Relaxed structures: Cu2InBS4

In Cu2InBS4, one S atom in 20 was replaced by P, As or Sb. All runs used one cell of 40 atoms, in which the atoms and the lattice relaxed.

Cu2InBS4 (I-4), relaxed in PBE0:
{"group": "I-4", "cell": {"a": 5.262, "c": 10.21}, "sites": [["B", "2d", 0, 0.5, 0.75], ["Cu", "2a", 0, 0, 0], ["Cu", "2c", 0, 0.5, 0.25], ["In", "2b", 0, 0, 0.5], ["S", "8g", 0.2025, 0.7289, 0.8566]]}

P substituting for S in Cu2InBS4 (I-4), 1 in 20, spin-polarized, relaxed in r2SCAN:
40
Lattice="2.606 7.843 -5.1469 7.8472 -2.6051 -5.118 -2.6123 -7.8176 -5.1116" pbc="T T T"
S 6.792 -3.963 -13.883
Cu 5.25 -2.557 -12.79
B 7.82 0.029 -12.829
P 6.55 -1.011 -11.758
S 6.619 -6.244 -11.718
Cu 5.246 -5.147 -10.257
In 7.807 -2.52 -10.297
Cu 5.211 -0.015 -10.272
In 7.849 2.611 -10.257
In 2.618 -2.592 -10.249
S 4.193 -6.555 -8.804
S 1.058 -3.817 -8.783
S 6.322 -3.812 -8.758
S 4.161 -1.384 -8.754
S 1.057 1.407 -8.794
S 6.286 1.379 -8.792
S 4.163 3.837 -8.789
Cu 2.623 -5.206 -7.691
B 0.018 -2.59 -7.67
B 5.247 -2.612 -7.673
Cu 2.586 -0.001 -7.687
Cu 7.85 0.001 -7.687
B 5.209 2.602 -7.701
S 1.226 -6.74 -6.585
S 4.018 -3.671 -6.578
S 1.236 -1.555 -6.57
S 6.46 -1.542 -6.579
S 3.992 1.551 -6.603
S 1.23 3.683 -6.617
S 6.443 3.673 -6.632
In -0.022 -5.197 -5.121
Cu 2.622 -2.624 -5.112
In 5.235 0.021 -5.115
Cu 2.595 2.614 -5.133
Cu 2.61 7.829 -5.147
S 3.666 -1.212 -3.654
S 1.558 1.218 -3.647
B 2.612 0.017 -2.558
Cu 0.01 -2.606 -2.546
S 1.401 -1.058 -1.46

P substituting for S in Cu2InBS4 (I-4), 1 in 20, spin-polarized, relaxed in PBEsol:
40
Lattice="2.5785 7.7588 -5.1333 7.7537 -2.5772 -5.1102 -2.5823 -7.7381 -5.1035" pbc="T T T"
S 6.713 -3.913 -13.859
Cu 5.174 -2.547 -12.775
B 7.73 0.032 -12.806
S 6.526 -6.179 -11.703
P 6.45 -0.998 -11.748
In 7.706 -2.486 -10.281
Cu 5.192 -5.095 -10.238
In 2.592 -2.57 -10.23
Cu 0.001 0.008 -10.233
Cu 5.144 -0.01 -10.239
In 7.758 2.575 -10.236
S 4.146 -6.468 -8.784
S 1.047 -3.799 -8.761
S 6.211 1.346 -8.763
S 1.044 1.373 -8.767
S 4.117 3.811 -8.764
S 6.249 -3.787 -8.736
S 4.115 -1.354 -8.73
Cu 2.593 -5.152 -7.681
B 0.018 -2.565 -7.661
B 5.186 -2.585 -7.655
Cu 2.561 -0.001 -7.671
Cu 7.761 0.006 -7.669
B 5.151 2.573 -7.681
S 1.236 -6.677 -6.581
S 3.953 -3.633 -6.572
S 1.235 -1.537 -6.565
S 6.403 -1.527 -6.572
S 3.929 1.533 -6.592
S 1.237 3.64 -6.61
S 6.388 3.631 -6.622
In -0.02 -5.15 -5.115
Cu 2.586 -2.6 -5.106
In 5.174 0.017 -5.101
Cu 2.565 2.583 -5.118
S 3.618 -1.221 -3.646
S 1.54 1.22 -3.632
B 2.586 0.012 -2.553
Cu 0.014 -2.58 -2.541
S 1.369 -1.045 -1.462

P substituting for S in Cu2InBS4 (I-4), 1 in 20, spin-polarized, relaxed in PBE0:
40
Lattice="2.633 7.9018 -5.1372 7.9231 -2.6136 -5.0944 -2.633 -7.8594 -5.073" pbc="T T T"
S 6.86 -3.973 -13.795
B 7.911 0.059 -12.79
Cu 5.298 -2.545 -12.713
P 6.668 -0.998 -11.697
S 9.131 1.105 -11.677
Cu 5.298 -5.174 -10.206
In 2.641 -2.595 -10.194
In 7.903 -2.544 -10.236
Cu 5.261 -0.016 -10.235
In 7.925 2.662 -10.213
S 4.237 -6.611 -8.757
S 6.348 1.427 -8.775
S 1.072 1.467 -8.765
S 4.208 3.851 -8.758
S 1.061 -3.793 -8.742
S 6.382 -3.801 -8.719
S 4.203 -1.411 -8.714
Cu 7.926 0.007 -7.661
B 5.261 2.629 -7.683
Cu 2.648 -5.222 -7.647
B 0.02 -2.591 -7.624
B 5.298 -2.617 -7.64
Cu 2.603 0.018 -7.645
S -1.207 -3.652 -6.563
S 6.494 -1.543 -6.552
S 4.063 1.573 -6.583
S 6.475 3.702 -6.607
S 1.215 -6.772 -6.539
S 4.09 -3.679 -6.545
S 1.229 -1.561 -6.532
In -0.017 -5.218 -5.091
Cu 2.655 -2.635 -5.079
In 5.285 0.033 -5.102
Cu 2.62 2.63 -5.119
Cu 2.633 7.89 -5.143
S 3.718 -1.185 -3.631
S 1.583 1.199 -3.634
Cu 0.003 -2.616 -2.53
B 2.644 0.018 -2.542
S 1.449 -1.062 -1.449

P substituting for S in Cu2InBS4 (I-4), 1 in 20, spin-polarized, relaxed in HSE06:
40
Lattice="2.6339 7.9067 -5.1393 7.9268 -2.6165 -5.0978 -2.6339 -7.8655 -5.077" pbc="T T T"
S 6.865 -3.98 -13.805
B 7.913 0.056 -12.797
Cu 5.301 -2.549 -12.722
P 6.668 -0.999 -11.705
S 9.135 1.102 -11.684
Cu 5.301 -5.178 -10.212
In 2.643 -2.597 -10.201
In 7.905 -2.545 -10.244
Cu 5.265 -0.016 -10.239
In 7.929 2.661 -10.219
S 4.24 -6.617 -8.762
S 6.35 1.427 -8.777
S 1.072 1.467 -8.769
S 4.21 3.852 -8.762
S 1.061 -3.797 -8.747
S 6.384 -3.805 -8.723
S 4.206 -1.413 -8.718
Cu 2.649 -5.227 -7.652
Cu 7.93 0.006 -7.665
B 5.263 2.63 -7.686
B 0.02 -2.594 -7.629
B 5.3 -2.62 -7.645
Cu 2.605 0.016 -7.649
S -1.207 -3.655 -6.568
S 6.498 -1.546 -6.557
S 4.065 1.574 -6.586
S 6.478 3.704 -6.612
S 1.216 -6.779 -6.544
S 4.091 -3.683 -6.549
S 1.229 -1.563 -6.536
In -0.017 -5.223 -5.094
Cu 2.656 -2.637 -5.082
In 5.287 0.032 -5.105
Cu 2.621 2.631 -5.121
Cu 2.634 7.895 -5.145
S 3.719 -1.187 -3.633
S 1.584 1.199 -3.636
Cu 0.004 -2.618 -2.531
B 2.645 0.018 -2.543
S 1.449 -1.062 -1.451

As substituting for S in Cu2InBS4 (I-4), 1 in 20, spin-polarized, relaxed in r2SCAN:
40
Lattice="2.619 7.8687 -5.1647 7.8561 -2.5991 -5.1289 -2.6226 -7.8352 -5.1155" pbc="T T T"
S 6.807 -3.959 -13.928
Cu 5.184 -2.625 -12.898
B 7.873 0.086 -12.889
As 6.514 -1.01 -11.78
S 6.628 -6.235 -11.748
Cu 5.264 -5.135 -10.283
In 2.618 -2.591 -10.267
In 7.839 -2.543 -10.284
Cu 0.01 0.026 -10.281
In 7.865 2.626 -10.283
Cu 5.121 0.069 -10.21
S 4.21 -6.545 -8.837
S 1.057 -3.822 -8.805
S 6.332 -3.822 -8.757
S 4.157 -1.396 -8.755
S 1.075 1.433 -8.825
S 6.303 1.402 -8.799
S 4.176 3.858 -8.806
Cu 2.635 -5.2 -7.715
B 0.02 -2.591 -7.691
B 5.26 -2.616 -7.677
Cu 2.589 0.01 -7.705
Cu 7.866 0.011 -7.702
B 5.216 2.619 -7.711
S 1.233 -6.736 -6.603
S 4.026 -3.675 -6.584
S 1.243 -1.56 -6.592
S 6.472 -1.536 -6.591
S 4 1.558 -6.619
S 1.254 3.709 -6.637
S 6.445 3.685 -6.644
In -0.018 -5.192 -5.137
Cu 2.618 -2.636 -5.123
In 5.249 0.032 -5.127
Cu 2.601 2.616 -5.145
S 3.663 -1.203 -3.682
S 1.573 1.225 -3.645
B 2.628 0.023 -2.562
Cu 0.026 -2.604 -2.536
S 1.419 -1.05 -1.458

As substituting for S in Cu2InBS4 (I-4), 1 in 20, spin-polarized, relaxed in PBEsol:
40
Lattice="2.594 7.7856 -5.1515 7.7643 -2.5699 -5.1218 -2.595 -7.757 -5.1082" pbc="T T T"
S 6.731 -3.907 -13.906
Cu 5.114 -2.617 -12.885
B 7.788 0.093 -12.869
As 6.417 -0.993 -11.775
S 6.535 -6.168 -11.734
Cu 5.21 -5.079 -10.267
In 7.741 -2.506 -10.269
Cu 0.014 0.023 -10.257
In 7.774 2.592 -10.262
In 2.592 -2.57 -10.249
Cu 5.06 0.066 -10.178
S 4.164 -6.457 -8.82
S 1.045 -3.803 -8.784
S 1.063 1.399 -8.799
S 6.23 1.368 -8.77
S 4.132 3.831 -8.782
S 6.26 -3.794 -8.737
S 4.108 -1.366 -8.732
Cu 2.604 -5.149 -7.704
B 0.019 -2.565 -7.682
B 5.198 -2.587 -7.66
Cu 2.562 0.01 -7.69
Cu 7.779 0.017 -7.683
B 5.157 2.589 -7.692
S 1.243 -6.676 -6.6
S 3.961 -3.637 -6.579
S 1.242 -1.542 -6.587
S 6.415 -1.519 -6.585
S 3.937 1.539 -6.608
S 6.39 3.644 -6.637
S 1.263 3.667 -6.63
In -0.017 -5.145 -5.132
Cu 2.581 -2.612 -5.117
In 5.19 0.03 -5.112
Cu 2.573 2.587 -5.132
S 3.615 -1.211 -3.674
S 1.555 1.23 -3.63
B 2.601 0.02 -2.558
Cu 0.03 -2.577 -2.532
S 1.387 -1.035 -1.461

As substituting for S in Cu2InBS4 (I-4), 1 in 20, spin-polarized, relaxed in PBE0:
40
Lattice="2.6449 7.9329 -5.1542 7.9231 -2.6065 -5.1031 -2.6485 -7.8839 -5.0819" pbc="T T T"
S 6.86 -3.976 -13.847
Cu 5.214 -2.624 -12.826
B 7.948 0.117 -12.846
As 6.608 -0.999 -11.729
S 9.156 1.139 -11.712
Cu 5.306 -5.161 -10.232
In 2.634 -2.596 -10.217
In 7.914 -2.556 -10.218
Cu 0.005 0.046 -10.24
Cu 5.153 0.08 -10.161
In 7.937 2.681 -10.242
S 4.243 -6.605 -8.793
S 1.056 -3.801 -8.765
S 1.086 1.492 -8.798
S 6.364 1.454 -8.778
S 4.219 3.871 -8.778
S 6.382 -3.813 -8.715
S 4.191 -1.426 -8.717
Cu 2.654 -5.217 -7.675
B 0.014 -2.593 -7.651
Cu 2.599 0.029 -7.662
Cu 7.936 0.018 -7.674
B 5.266 2.649 -7.691
B 5.301 -2.622 -7.643
S 1.219 -6.778 -6.564
S -1.21 -3.655 -6.585
S 4.088 -3.684 -6.55
S 1.223 -1.561 -6.557
S 6.497 -1.536 -6.564
S 4.068 1.583 -6.599
S 6.472 3.719 -6.616
In -0.016 -5.218 -5.11
Cu 2.637 -2.643 -5.096
In 5.293 0.045 -5.111
Cu 2.624 2.636 -5.13
S 3.707 -1.178 -3.665
S 1.596 1.207 -3.631
Cu 0.022 -2.616 -2.52
B 2.659 0.022 -2.549
S 1.467 -1.053 -1.447

As substituting for S in Cu2InBS4 (I-4), 1 in 20, spin-polarized, relaxed in HSE06:
40
Lattice="2.646 7.9376 -5.1565 7.9275 -2.6093 -5.1066 -2.6491 -7.8896 -5.0855" pbc="T T T"
S 6.865 -3.982 -13.856
B 7.952 0.115 -12.854
Cu 5.219 -2.627 -12.834
As 6.61 -1 -11.738
S 9.16 1.137 -11.72
Cu 5.309 -5.166 -10.239
In 2.637 -2.599 -10.223
In 7.917 -2.558 -10.227
Cu 0.006 0.045 -10.245
Cu 5.159 0.079 -10.167
In 7.94 2.68 -10.249
S 4.246 -6.611 -8.798
S 1.056 -3.804 -8.77
S 1.086 1.492 -8.802
S 6.367 1.454 -8.781
S 4.221 3.872 -8.782
S 6.385 -3.816 -8.719
S 4.195 -1.427 -8.722
Cu 2.656 -5.222 -7.68
B 0.015 -2.596 -7.655
Cu 2.602 0.028 -7.667
Cu 7.94 0.017 -7.678
B 5.268 2.65 -7.695
B 5.304 -2.624 -7.647
S 1.221 -6.785 -6.569
S -1.211 -3.657 -6.589
S 4.091 -3.687 -6.555
S 1.224 -1.563 -6.561
S 6.501 -1.539 -6.568
S 4.07 1.584 -6.603
S 6.476 3.72 -6.621
In -0.016 -5.223 -5.114
Cu 2.639 -2.645 -5.099
In 5.296 0.043 -5.114
Cu 2.625 2.638 -5.132
S 3.708 -1.179 -3.666
S 1.597 1.207 -3.633
B 2.66 0.021 -2.55
Cu 0.022 -2.618 -2.522
S 1.467 -1.053 -1.448

Sb substituting for S in Cu2InBS4 (I-4), 1 in 20, spin-polarized, relaxed in r2SCAN:
40
Lattice="2.6413 7.9129 -5.1999 7.8775 -2.5915 -5.1532 -2.643 -7.8677 -5.132" pbc="T T T"
S 6.827 -3.961 -14.031
Cu 5.086 -2.715 -13.072
B 7.96 0.174 -13.01
S 6.643 -6.219 -11.818
Sb 6.476 -1.036 -11.815
Cu 5.291 -5.111 -10.348
In 2.623 -2.592 -10.313
Cu 0.021 0.051 -10.332
In 7.891 2.641 -10.345
Cu 4.999 0.162 -10.139
S 4.236 -6.531 -8.914
S 1.056 -3.832 -8.856
S 1.108 1.48 -8.902
S 6.344 -3.849 -8.758
S 4.146 -1.413 -8.765
S 6.323 1.435 -8.826
S 4.197 3.894 -8.849
Cu 2.654 -5.197 -7.765
Cu 2.589 0.037 -7.751
B 0.016 -2.593 -7.746
B 5.279 -2.622 -7.692
Cu 7.89 0.035 -7.736
B 5.229 2.648 -7.74
S 1.255 -1.574 -6.651
S 4.012 1.575 -6.655
S 6.453 3.711 -6.682
S 1.297 3.754 -6.687
S 1.249 -6.737 -6.632
S 4.039 -3.687 -6.605
S 6.491 -1.527 -6.62
In -0.013 -5.175 -5.179
Cu 2.607 -2.662 -5.154
In 5.271 0.053 -5.156
Cu 2.609 2.626 -5.173
In 0.055 -0.028 -5.082
S 3.648 -1.183 -3.746
S 1.602 1.249 -3.631
B 2.659 0.039 -2.569
Cu 0.061 -2.598 -2.518
S 1.454 -1.032 -1.455

Sb substituting for S in Cu2InBS4 (I-4), 1 in 20, spin-polarized, relaxed in PBEsol:
40
Lattice="2.6192 7.828 -5.1845 7.7862 -2.5598 -5.1451 -2.6181 -7.789 -5.124" pbc="T T T"
S 6.749 -3.904 -14.004
Cu 5.022 -2.7 -13.053
B 7.88 0.184 -12.983
S 6.549 -6.151 -11.804
Sb 6.389 -1.016 -11.803
Cu 5.235 -5.054 -10.33
In 2.592 -2.572 -10.294
Cu 0.026 0.047 -10.305
In 7.801 2.609 -10.318
Cu 4.937 0.159 -10.107
S 4.189 -6.44 -8.893
S 1.095 1.444 -8.871
S 1.04 -3.814 -8.834
S 6.25 1.402 -8.797
S 4.153 3.866 -8.821
S 6.27 -3.82 -8.738
S 4.095 -1.387 -8.74
Cu 2.622 -5.143 -7.752
B 0.013 -2.568 -7.734
B 5.217 -2.591 -7.675
Cu 2.563 0.037 -7.735
Cu 7.803 0.04 -7.717
B 5.169 2.616 -7.718
S 1.31 3.714 -6.675
S 6.397 3.668 -6.672
S 1.259 -6.676 -6.631
S 3.974 -3.646 -6.599
S 1.255 -1.558 -6.647
S 6.435 -1.508 -6.614
S 3.951 1.553 -6.641
In -0.012 -5.13 -5.172
Cu 2.582 2.597 -5.16
Cu 2.57 -2.637 -5.145
In 0.055 -0.026 -5.072
In 5.216 0.051 -5.138
S 3.602 -1.191 -3.735
S 1.587 1.255 -3.619
B 2.633 0.037 -2.564
Cu 0.065 -2.567 -2.514
S 1.422 -1.014 -1.458

Sb substituting for S in Cu2InBS4 (I-4), 1 in 20, spin-polarized, relaxed in PBE0:
40
Lattice="2.664 7.9836 -5.1866 7.939 -2.6014 -5.1231 -2.6693 -7.923 -5.098" pbc="T T T"
S 6.876 -3.991 -13.945
Cu 5.104 -2.722 -12.987
B 8.018 0.206 -12.957
Sb 6.549 -1.023 -11.772
Cu 5.331 -5.138 -10.295
In 2.637 -2.597 -10.259
In 7.961 2.699 -10.3
Cu 5.03 0.174 -10.076
S 4.264 -6.594 -8.87
S 1.113 1.543 -8.872
S 1.056 -3.816 -8.812
S 6.384 1.489 -8.799
S 4.237 3.908 -8.818
S 6.392 -3.842 -8.709
S 4.181 -1.447 -8.724
Cu 2.672 -5.222 -7.723
B 0.011 -2.6 -7.703
B 5.315 -2.632 -7.652
Cu 7.952 0.039 -7.702
Cu 2.591 0.059 -7.702
B 5.276 2.68 -7.717
S 1.272 3.794 -6.66
S 1.235 -6.792 -6.59
S -1.213 -3.652 -6.628
S 4.097 -3.7 -6.565
S 1.23 -1.571 -6.609
S 6.509 -1.531 -6.585
S 4.078 1.601 -6.633
S 6.476 3.747 -6.648
In -0.009 -5.211 -5.152
Cu 2.627 2.65 -5.155
Cu -2.652 -7.914 -5.097
Cu 2.623 -2.667 -5.127
In 5.309 0.066 -5.137
In 0.046 -0.017 -5.047
S 3.687 -1.157 -3.727
S 1.62 1.23 -3.614
B 2.688 0.036 -2.553
Cu 0.058 -2.614 -2.502
S 1.499 -1.037 -1.441

Sb substituting for S in Cu2InBS4 (I-4), 1 in 20, spin-polarized, relaxed in HSE06:
40
Lattice="2.6655 7.9881 -5.1896 7.9437 -2.6036 -5.1271 -2.67 -7.9281 -5.1014" pbc="T T T"
S 6.882 -3.995 -13.954
Cu 5.11 -2.725 -12.996
B 8.023 0.205 -12.966
Sb 6.552 -1.023 -11.781
Cu 5.336 -5.141 -10.302
In 2.639 -2.599 -10.266
In 7.965 2.699 -10.307
Cu 5.036 0.172 -10.083
S 4.268 -6.598 -8.876
S 1.113 1.543 -8.877
S 1.057 -3.82 -8.818
S 6.387 1.489 -8.804
S 4.24 3.91 -8.823
S 6.396 -3.845 -8.714
S 4.184 -1.448 -8.729
Cu 2.674 -5.226 -7.728
B 0.012 -2.602 -7.707
B 5.318 -2.634 -7.657
Cu 7.957 0.039 -7.708
Cu 2.593 0.057 -7.707
B 5.279 2.681 -7.722
S 6.48 3.749 -6.653
S 1.273 3.795 -6.665
S 1.237 -6.797 -6.595
S -1.213 -3.653 -6.632
S 4.099 -3.702 -6.57
S 1.231 -1.573 -6.614
S 6.513 -1.533 -6.59
S 4.08 1.603 -6.638
In -0.008 -5.215 -5.156
Cu 2.628 2.651 -5.158
Cu -2.653 -7.92 -5.101
Cu 2.625 -2.669 -5.129
In 0.045 -0.016 -5.052
In 5.312 0.065 -5.14
S 3.688 -1.158 -3.728
S 1.622 1.23 -3.616
B 2.69 0.036 -2.555
Cu 0.058 -2.616 -2.503
S 1.5 -1.037 -1.443
